Relaxed structures: Fm-3m Co2MnSn(110) on P213 CoSi(110)

1 cell of Co2MnSn(110) on 1 of CoSi(110), with [1-10] along [001]; the film is strained by +4.3% and +4.3% in the plane and −4.7% along its normal. The learned potential PET-MAD placed the film on the substrate, for up to three pairs of terminations. DFT then relaxed up to 6 Å on each side of the interface, with the rest of the substrate held and the rest of the film rigid, and the same atoms of each slab alone.

The interface (28 Co, 6 Mn, 16 Si and 6 Sn atoms), relaxed in r2SCAN+rVV10:
56
Lattice="4.3759 0 0 0 6.1884 0 0 0 38.4" pbc="T T F"
Si 2.651 6.063 7.536
Si 1.74 3.649 8.094
Co 0.485 5.526 8.11
Co 3.889 3.165 8.752
Co 1.746 1.526 8.923
Si 3.974 1.011 9.428
Co 2.652 5.308 9.67
Si 0.41 4.651 10.181
Si 2.595 3.07 10.545
Si 1.777 0.593 11.117
Co 0.465 2.43 11.142
Co 3.909 0.003 11.79
Co 1.726 4.641 12.037
Co 2.651 2.203 12.676
Si 3.966 4.063 12.664
Si 0.41 1.547 13.241
Si 2.598 0 13.628
Si 1.773 3.669 14.23
Co 0.459 5.539 14.221
Co 3.917 3.094 14.864
Co 1.726 1.546 15.116
Si 3.959 0.966 15.752
Co 2.64 5.289 15.777
Si 0.406 4.647 16.351
Si 2.596 3.117 16.728
Si 1.787 0.575 17.338
Co 0.459 2.438 17.296
Co 3.884 6.156 17.95
Co 1.717 4.646 18.215
Co 2.627 2.252 18.847
Si 4.012 4.072 18.921
Si 0.419 1.372 19.326
Co 0.063 5.652 20.671
Mn 2.285 1.028 20.991
Co 0.002 2.702 20.987
Sn 2.177 4.151 20.961
Sn 0.037 1.017 23.004
Co 2.205 2.573 22.973
Mn 0.017 4.183 23.019
Co 2.224 5.716 22.971
Co 0.021 2.626 25.031
Sn 2.208 4.144 25.041
Co 0.02 5.673 25.046
Mn 2.208 1.056 25.052
Sn 0.016 1.053 27.092
Co 2.204 2.6 27.092
Mn 0.016 4.147 27.092
Co 2.204 5.694 27.092
Mn 2.204 1.053 29.092
Co 0.016 2.6 29.092
Sn 2.204 4.147 29.092
Co 0.016 5.694 29.092
Sn 0.016 1.053 31.092
Co 2.204 2.6 31.092
Mn 0.016 4.147 31.092
Co 2.204 5.694 31.092

The slab of P213 CoSi(110) alone (16 Co and 16 Si atoms), relaxed in r2SCAN+rVV10:
32
Lattice="4.3759 0 0 0 6.1884 0 0 0 25.6" pbc="T T F"
Si 2.651 6.063 6.899
Si 1.74 3.649 7.457
Co 0.485 5.526 7.473
Co 3.889 3.165 8.115
Co 1.746 1.526 8.287
Si 3.974 1.011 8.792
Co 2.652 5.308 9.033
Si 0.41 4.651 9.544
Si 2.595 3.07 9.908
Si 1.777 0.593 10.48
Co 0.465 2.43 10.505
Co 3.909 0.003 11.153
Co 1.726 4.641 11.401
Co 2.651 2.203 12.039
Si 3.966 4.063 12.027
Si 0.41 1.547 12.604
Si 2.598 0 12.991
Si 1.778 3.672 13.589
Co 0.462 5.537 13.588
Co 3.923 3.098 14.214
Co 1.718 1.547 14.475
Si 3.958 0.96 15.137
Co 2.651 5.302 15.121
Si 0.404 4.669 15.716
Si 2.602 3.096 16.08
Co 0.465 2.433 16.597
Si 1.791 0.537 16.817
Co 3.928 0.034 17.358
Co 1.689 4.572 17.523
Co 2.671 2.218 18.154
Si 3.92 4.106 18.207
Si 0.464 1.679 18.747

The strained slab of Fm-3m Co2MnSn(110) alone (12 Co, 6 Mn and 6 Sn atoms), relaxed in r2SCAN+rVV10:
24
Lattice="4.3759 0 0 0 6.1884 0 0 0 23.04" pbc="T T F"
Co 4.181 2.917 6.35
Sn 1.993 4.479 6.295
Co 4.181 6.042 6.349
Mn 1.993 1.385 6.487
Sn 4.181 1.385 8.446
Co 1.993 2.938 8.407
Mn 4.181 4.479 8.425
Co 1.993 6.02 8.407
Mn 1.993 1.385 10.471
Co 4.181 2.961 10.474
Sn 1.993 4.479 10.467
Co 4.181 5.997 10.474
Sn 4.181 1.385 12.52
Co 1.993 2.932 12.52
Mn 4.181 4.479 12.52
Co 1.993 6.026 12.52
Mn 1.993 1.385 14.52
Co 4.181 2.932 14.52
Sn 1.993 4.479 14.52
Co 4.181 6.026 14.52
Sn 4.181 1.385 16.52
Co 1.993 2.932 16.52
Mn 4.181 4.479 16.52
Co 1.993 6.026 16.52
